Relaxed surfaces of USn3 (Pm-3m)

Miller indices refer to the conventional cell with roughly a = 4.7 Å. A slab's termination, or an adsorbate's site, needn't be the most stable one. Unless it was free, the lattice is the bulk crystal's, which may come from another functional.

A (111) slab with OH added as an adsorbate (1 H, 1 O, 18 Sn and 6 U atoms, net moment 0.6 μB), relaxed in RPBE with the first 16 atoms held:
26
Lattice="6.6449 0 0 0 11.4514 0 0 0 20.8318" pbc="T T F"
Sn 1.671 0.942 6.322
Sn 4.974 0.942 6.322
Sn 3.322 3.782 6.318
Sn 1.651 6.668 6.322
Sn 4.994 6.668 6.322
Sn 0 9.507 6.318
U 0 3.794 6.648
U 3.322 9.52 6.648
Sn 0 1.87 9.166
U 3.322 1.87 9.166
Sn 1.661 4.733 9.166
Sn 4.984 4.733 9.166
U 0 7.596 9.166
Sn 3.322 7.596 9.166
Sn 1.661 10.458 9.166
Sn 4.984 10.458 9.166
U 6.643 11.401 11.673
U 3.309 5.675 11.866
Sn 6.634 5.663 11.921
Sn 1.645 2.777 11.969
Sn 4.991 2.779 11.967
Sn 1.639 8.564 11.972
Sn 4.996 8.56 11.971
Sn 3.321 11.422 12.021
O 3.28 5.662 13.915
H 3.222 5.648 14.88

A (111) slab (18 Sn and 6 U atoms), relaxed in RPBE with the first 16 atoms held:
24
Lattice="6.6449 0 0 0 11.4514 0 0 0 20.8318" pbc="T T F"
Sn 1.671 0.942 6.322
Sn 4.974 0.942 6.322
Sn 3.322 3.782 6.318
Sn 1.651 6.668 6.322
Sn 4.994 6.668 6.322
Sn 0 9.507 6.318
U 0 3.794 6.648
U 3.322 9.52 6.648
Sn 0 1.87 9.166
U 3.322 1.87 9.166
Sn 1.661 4.733 9.166
Sn 4.984 4.733 9.166
U 0 7.596 9.166
Sn 3.322 7.596 9.166
Sn 1.661 10.458 9.166
Sn 4.984 10.458 9.166
U 3.321 5.673 11.678
U 6.644 11.4 11.678
Sn 1.668 2.8 11.998
Sn 4.978 2.798 11.999
Sn 0.003 5.673 12.017
Sn 1.654 8.524 12.004
Sn 4.99 8.524 12.001
Sn 3.321 11.405 12.014
